Relaxed point defects in ThY3Ge3 (R3c)

Each is one defect in a periodic cell, named by the atoms that it adds and removes. Nearby atoms may have rearranged, and its site needn't be the most stable one. Unless it was free, the lattice is the bulk crystal's, which may come from another functional.

One Y vacancy (Ge24Th8Y23), relaxed in r2SCAN:
55
Lattice="6.3061 10.9224 0 -12.6121 0 0 25.2242 14.5632 10.3297" pbc="T T T"
Ge -2.37 7.751 0.624
Ge 1.563 9.109 0.613
Ge 0.753 4.919 0.7
Y -5.475 6.835 0.94
Y 2.353 12.242 0.937
Y 3.136 2.723 0.964
Th 6.279 10.986 1.08
Ge -3.923 4.189 1.795
Ge -0.765 12.282 1.934
Ge 4.79 5.39 1.983
Y 3.916 8.621 2.208
Y -3.125 10.031 2.225
Th -0.007 7.279 2.365
Y 5.252 14.1 2.483
Ge 7.107 8.64 3.199
Ge 3.871 11.365 3.23
Ge 7.865 12.8 3.24
Y 9.433 6.381 3.546
Y 8.676 15.906 3.537
Y 0.806 10.465 3.553
Th 12.923 14.468 3.757
Ge 2.384 7.764 4.519
Ge 11.002 9.134 4.512
Ge 5.614 16.031 4.52
Y 5.453 6.843 4.765
Y 10.287 12.287 4.802
Th 6.282 10.919 4.921
Ge 13.396 12.247 5.847
Ge 10.258 15.03 5.79
Ge 14.108 16.54 5.832
Y 15.727 10.133 6.075
Y 7.144 14.127 6.104
Y 14.958 19.533 6.118
Th 18.896 18.247 6.276
Ge 8.721 11.377 7.075
Ge 17.353 12.738 7.078
Ge 11.789 19.561 7.076
Y 16.476 15.683 7.157
Y 9.492 17.344 7.367
Y 18.08 21.421 7.448
Th 12.62 14.56 7.544
Ge 19.757 15.911 8.367
Ge 16.515 18.558 8.379
Ge 20.517 20.057 8.369
Y 14.991 12.255 8.693
Y 9.436 13.663 8.687
Y 13.418 17.758 8.686
Th 25.272 21.843 8.783
Ge 15.004 15.027 9.638
Ge 23.606 16.416 9.656
Ge 18.106 23.203 9.718
Y 18.088 14.149 9.934
Y 22.912 19.549 9.955
Y 15.79 20.835 10.042
Th 18.934 18.19 10.111

One Th vacancy (Ge24Th7Y24), relaxed in r2SCAN:
55
Lattice="6.3061 10.9224 0 -12.6121 0 0 25.2242 14.5632 10.3297" pbc="T T T"
Ge 0.808 4.946 0.672
Ge -2.426 7.75 0.672
Ge 1.618 9.149 0.672
Y 3.134 2.752 0.961
Y -5.489 6.832 0.961
Y 2.356 12.26 0.961
Ge -3.942 4.092 1.951
Ge 4.733 5.463 1.951
Ge -0.791 12.29 1.951
Y 4.171 8.85 2.139
Y 9.169 10.11 2.139
Y 5.579 13.808 2.139
Th 0 7.282 2.316
Ge 7.119 8.515 3.348
Ge 3.815 11.422 3.348
Ge 7.985 12.83 3.348
Y 9.414 6.387 3.553
Y 0.825 10.499 3.553
Y 8.68 15.881 3.553
Th 12.612 14.563 3.698
Ge 2.414 7.779 4.434
Ge 10.974 9.123 4.434
Ge 5.53 15.865 4.434
Th 6.306 10.922 4.85
Y 10.301 12.208 4.845
Y 15.807 13.74 4.845
Y 11.728 17.742 4.845
Ge 13.405 12.301 5.85
Ge 10.257 15.007 5.85
Ge 14.174 16.381 5.85
Y 15.755 10.044 6.119
Y 7.127 14.101 6.119
Th 18.918 18.204 6.128
Y 14.955 19.544 6.119
Ge 8.7 11.368 7.116
Ge 17.335 12.773 7.116
Ge 11.801 19.549 7.116
Y 16.561 15.931 7.437
Y 22.066 17.299 7.437
Y 18.128 21.382 7.437
Th 12.612 14.563 7.704
Ge 19.672 15.906 8.378
Ge 16.551 18.7 8.378
Ge 20.531 20.006 8.378
Y 22.055 13.667 8.709
Y 13.421 17.756 8.709
Y 21.279 23.189 8.709
Th 25.224 21.845 8.797
Ge 15.011 15.035 9.689
Ge 23.616 16.404 9.689
Ge 18.128 23.172 9.689
Y 22.883 19.496 10.036
Y 28.429 20.991 10.036
Y 24.361 25.047 10.036
Th 18.918 18.204 10.1

One Ge vacancy (Ge23Th8Y24), relaxed in r2SCAN:
55
Lattice="6.3061 10.9224 0 -12.6121 0 0 25.2242 14.5632 10.3297" pbc="T T T"
Ge 0.843 5.042 0.6
Ge -2.391 7.728 0.645
Ge 1.612 9.183 0.695
Y 3.117 2.763 0.949
Y -5.479 6.843 0.935
Th 6.345 10.94 1.039
Y 2.401 12.215 1.023
Ge 4.743 5.496 1.942
Ge -0.831 12.251 1.946
Ge -3.857 4.035 1.951
Y -0.745 3.3 2.17
Y 3.978 8.603 2.235
Y -3.143 10.024 2.24
Th 0.011 7.292 2.382
Ge 7.038 8.678 3.196
Ge 7.854 12.762 3.198
Y 2.381 5.005 3.534
Y -3.171 6.392 3.523
Y 0.738 10.42 3.545
Th 12.651 14.532 3.66
Ge 2.392 7.763 4.515
Ge 10.987 9.1 4.525
Ge 5.51 15.93 4.498
Y 3.266 13.593 4.719
Y 5.474 6.857 4.83
Y 10.208 12.263 4.793
Th 6.22 10.96 4.942
Ge 13.475 12.241 5.776
Ge 10.23 15.013 5.798
Ge 14.19 16.415 5.778
Y 8.619 8.639 6.106
Y 7.107 14.108 6.086
Y 15.694 9.995 6.21
Th 18.914 18.2 6.273
Ge 8.655 11.393 7.067
Ge 17.306 12.736 7.057
Ge 11.806 19.565 7.118
Y 11.786 10.492 7.362
Y 16.545 15.873 7.362
Y 9.483 17.286 7.419
Th 12.63 14.536 7.486
Ge 19.728 15.884 8.39
Ge 16.527 18.638 8.378
Ge 20.465 20.038 8.433
Y 14.97 12.268 8.701
Y 22.053 13.684 8.707
Y 13.436 17.748 8.686
Th 25.227 21.874 8.839
Ge 15.006 15.028 9.664
Ge 23.642 16.405 9.696
Ge 18.131 23.193 9.658
Y 18.098 14.124 9.999
Y 22.856 19.54 9.969
Y 15.839 20.956 9.962
Th 18.913 18.159 10.144
